Relaxed structures: Fm-3m K2S(110) on F-43m InP(110)

2 cells of K2S(110) on 3 of InP(110), with [001] along [1-1-2]; the film is strained by −2.1% and −2.1% in the plane and +2.0% along its normal. The learned potential PET-MAD placed the film on the substrate, for up to three pairs of terminations. DFT then relaxed up to 6 Å on each side of the interface, with the rest of the substrate held and the rest of the film rigid, and the same atoms of each slab alone.

The interface (33 In, 28 K, 33 P and 14 S atoms), relaxed in r2SCAN+rVV10:
108
Lattice="4.162 5.886 0 -8.3241 5.886 0 0 0 53.76" pbc="T T F"
P -2.083 4.235 7.222
P 2.079 4.235 7.222
P -2.083 10.121 7.222
In -4.165 5.468 7.883
In -0.003 5.468 7.883
In -4.165 11.354 7.883
In -2.078 2.93 9.442
In -6.24 8.816 9.442
In -2.078 8.816 9.442
P 0.002 1.466 9.542
P -4.16 7.352 9.542
P 0.002 7.352 9.542
P -2.08 4.383 11.576
P 2.082 4.383 11.576
In -4.16 5.865 11.636
In 0.002 5.865 11.636
P -2.08 10.269 11.576
In -4.16 11.752 11.636
P 0 1.472 13.682
In -2.081 2.943 13.682
In 2.081 2.943 13.682
P -4.162 7.357 13.682
P 0 7.357 13.682
In -2.081 8.829 13.682
In 0 0 15.763
P -6.243 4.414 15.763
P -2.081 4.415 15.763
P 2.081 4.415 15.763
In -4.162 5.886 15.763
In 0 5.886 15.763
P 0 1.472 17.844
In -2.081 2.943 17.844
In 2.081 2.943 17.844
P -4.162 7.357 17.844
P 0 7.357 17.844
In -2.081 8.829 17.844
In 0 0 19.925
P -6.243 4.414 19.925
P -2.081 4.415 19.925
P 2.081 4.415 19.925
In -4.162 5.886 19.925
In 0 5.886 19.925
P 0 1.472 22.006
In -2.081 2.943 22.006
In 2.081 2.943 22.006
P -4.162 7.357 22.006
P 0 7.357 22.006
In -2.081 8.829 22.006
P -6.28 4.457 24.02
In -4.15 5.839 24.006
P -2.045 4.392 24.139
P 2.076 4.386 24.093
In 0.034 5.882 24.084
In -0.051 0.055 24.173
P -4.226 7.465 25.998
In -2.018 8.743 25.971
P 0.1 7.38 26.139
In 1.929 2.966 26.208
In -2.014 3.024 26.343
P -0.048 1.363 26.411
In -4.197 5.512 27.492
P -1.971 9.997 28.122
In 0.053 6.026 28.297
In -4.135 11.242 28.322
P 1.923 4.206 28.387
P -2.099 4.58 28.465
K -0.494 2.47 30.222
K -2.9 7.734 30.16
S 0.21 7.404 30.467
K -4.72 4.552 30.835
S -3.624 11.381 30.861
K 1.799 5.046 31.266
K -2.633 3.273 33.239
S -3.711 6.327 33.273
K -0.691 6.352 33.302
K -4.58 9.324 33.298
S 0.428 3.458 33.428
K -6.79 6.528 33.445
K -0.566 1.95 35.965
K -4.728 4.893 35.965
K 1.482 4.851 35.965
K -2.679 7.794 35.965
S 0.459 7.817 35.966
S -3.703 10.76 35.966
K -2.679 3.379 38.62
S 0.459 3.402 38.621
K -6.841 6.322 38.62
S -3.703 6.345 38.621
K -0.566 6.364 38.62
K -4.728 9.307 38.62
K -0.566 1.95 41.276
K -4.728 4.893 41.276
K 1.482 4.851 41.276
K -2.679 7.794 41.276
S 0.459 7.817 41.277
S -3.703 10.76 41.277
K -2.672 3.39 43.882
K -6.834 6.333 43.882
K -0.571 6.357 43.877
K -4.733 9.3 43.877
S 0.457 3.403 43.989
S -3.705 6.346 43.989
S 0.459 7.811 46.404
S -3.703 10.755 46.404
K -0.63 1.853 46.566
K -4.792 4.796 46.566
K 1.549 4.943 46.572
K -2.613 7.886 46.572

The strained slab of Fm-3m K2S(110) alone (28 K and 14 S atoms), relaxed in r2SCAN+rVV10:
42
Lattice="4.162 5.886 0 -8.3241 5.886 0 0 0 30.24" pbc="T T F"
K -0.636 1.86 7.176
K -4.801 4.802 7.181
K 1.54 4.949 7.172
K -2.618 7.891 7.169
S 0.454 7.819 7.338
S -3.712 10.759 7.336
S 0.452 3.41 9.756
S -3.71 6.352 9.756
K -2.675 3.398 9.859
K -6.839 6.34 9.856
K -0.578 6.364 9.865
K -4.742 9.303 9.862
K -0.572 1.957 12.464
K -4.734 4.9 12.464
K 1.477 4.858 12.464
K -2.685 7.801 12.464
S 0.454 7.824 12.465
S -3.708 10.767 12.465
K -2.685 3.387 15.119
S 0.454 3.41 15.12
K -6.847 6.33 15.119
S -3.708 6.353 15.12
K -0.572 6.372 15.119
K -4.734 9.315 15.119
K -0.572 1.957 17.775
K -4.734 4.9 17.775
K 1.477 4.858 17.775
K -2.685 7.801 17.775
S 0.454 7.824 17.776
S -3.708 10.767 17.776
K -2.677 3.398 20.381
K -6.839 6.341 20.381
K -0.577 6.365 20.376
K -4.739 9.308 20.376
S 0.451 3.411 20.488
S -3.711 6.354 20.488
S 0.454 7.819 22.903
S -3.708 10.762 22.903
K -0.636 1.86 23.065
K -4.798 4.803 23.065
K 1.543 4.95 23.071
K -2.619 7.893 23.071
